Relaxed structures: Pa-3 RuS2(100) on P4/nmm Bi2OS2(001)

1 cell of RuS2(100) on 2 of Bi2OS2(001), with [001] along [110]; the film is strained by −0.5% and −0.5% in the plane and +0.3% along its normal. The learned potential PET-MAD placed the film on the substrate, for up to three pairs of terminations. DFT then relaxed up to 6 Å on each side of the interface, with the rest of the substrate held and the rest of the film rigid, and the same atoms of each slab alone.

The interface (16 Bi, 8 O, 16 Ru and 48 S atoms), relaxed in r2SCAN+rVV10:
88
Lattice="3.9508 3.9508 0 -3.9508 3.9508 0 0 0 61.44" pbc="T T F"
S 0.004 1.98 6.766
S 0.004 5.93 6.766
Bi -1.984 3.952 7.109
Bi 1.967 3.952 7.109
S -1.975 3.952 9.594
S 1.976 3.952 9.594
Bi 0 1.975 10.929
Bi 0 5.926 10.929
O 0 0 12.184
O -1.975 1.975 12.184
O 1.975 1.975 12.184
O 0 3.951 12.184
Bi -1.975 3.951 13.439
Bi 1.975 3.951 13.439
S 0 1.975 14.79
S 0 5.926 14.79
Bi 0 1.975 17.294
Bi 0 5.926 17.294
S -1.975 3.951 17.655
S 1.975 3.951 17.655
S 0 1.975 20.633
S 0 5.926 20.633
Bi -1.975 3.951 20.994
Bi 1.975 3.951 20.994
S -1.975 3.951 23.498
S 1.975 3.951 23.498
Bi 0 1.975 24.849
Bi 0 5.926 24.849
O 0 0 26.104
O -1.975 1.975 26.104
O 1.975 1.975 26.104
O 0 3.951 26.104
Bi -1.975 3.951 27.359
Bi 1.975 3.951 27.359
S 0.07 1.957 28.842
S -0.015 5.935 28.879
Bi 1.773 2.031 30.977
Bi 1.682 5.926 30.997
S -3.695 3.967 31.979
S -0.181 4.307 31.985
S -1.301 1.902 33.782
S 1.783 2.779 33.791
Ru -0.198 3.836 34.359
Ru 3.724 3.871 34.361
S -2.172 4.945 34.959
S 0.878 5.845 34.961
S -0.192 2.996 36.525
S 2.879 3.874 36.523
Ru 1.787 1.898 37.16
Ru 1.782 5.853 37.16
S -3.253 3.877 37.793
S -0.19 4.764 37.794
S -1.282 1.9 39.335
S 1.788 2.786 39.337
Ru -0.19 3.876 39.969
Ru 3.76 3.877 39.968
S -2.168 4.97 40.604
S 0.901 5.853 40.603
S -0.192 2.992 42.153
S 2.878 3.876 42.152
Ru 1.788 1.901 42.788
Ru 1.787 5.849 42.787
S -3.255 3.875 43.419
S -0.188 4.759 43.421
S -1.282 1.9 44.971
S 1.788 2.786 44.972
Ru -0.19 3.876 45.605
Ru 3.76 3.877 45.604
S -2.168 4.97 46.24
S 0.901 5.853 46.239
S -0.192 2.992 47.789
S 2.878 3.876 47.788
Ru 1.788 1.901 48.423
Ru 1.787 5.849 48.423
S -3.255 3.875 49.055
S -0.188 4.759 49.057
S -1.268 1.896 50.594
S 1.784 2.796 50.594
Ru -0.197 3.882 51.241
Ru 3.771 3.864 51.239
S -2.184 4.959 51.895
S 0.897 5.832 51.896
S -0.242 2.931 53.448
S 2.825 3.815 53.449
Ru 1.733 1.798 53.976
Ru 1.695 5.789 53.975
S -3.305 3.828 54.687
S -0.23 4.703 54.689

The strained slab of Pa-3 RuS2(100) alone (16 Ru and 32 S atoms), relaxed in r2SCAN+rVV10:
48
Lattice="3.9508 3.9508 0 -3.9508 3.9508 0 0 0 34.56" pbc="T T F"
S -1.322 1.865 6.822
S 1.748 2.747 6.821
Ru -0.25 3.772 7.528
Ru 3.655 3.818 7.528
S -2.225 4.913 8.042
S 0.844 5.794 8.042
S -0.213 2.968 9.592
S 2.851 3.855 9.592
Ru 1.768 1.887 10.239
Ru 1.77 5.836 10.239
S -3.264 3.86 10.884
S -0.209 4.755 10.885
S -1.293 1.891 12.419
S 1.777 2.776 12.42
Ru -0.201 3.867 13.053
Ru 3.749 3.868 13.052
S -2.179 4.96 13.688
S 0.89 5.844 13.687
S -0.202 2.983 15.237
S 2.867 3.867 15.236
Ru 1.777 1.892 15.871
Ru 1.776 5.84 15.871
S -3.265 3.865 16.503
S -0.199 4.749 16.505
S -1.293 1.891 18.054
S 1.777 2.776 18.056
Ru -0.201 3.867 18.689
Ru 3.749 3.868 18.688
S -2.179 4.96 19.323
S 0.89 5.844 19.323
S -0.202 2.983 20.872
S 2.867 3.867 20.872
Ru 1.777 1.892 21.507
Ru 1.776 5.84 21.506
S -3.265 3.865 22.139
S -0.199 4.749 22.141
S -1.279 1.887 23.678
S 1.773 2.787 23.678
Ru -0.208 3.873 24.325
Ru 3.76 3.855 24.323
S -2.195 4.95 24.979
S 0.887 5.822 24.98
S -0.252 2.921 26.532
S 2.814 3.805 26.533
Ru 1.722 1.788 27.06
Ru 1.684 5.78 27.059
S -3.316 3.818 27.771
S -0.241 4.693 27.773
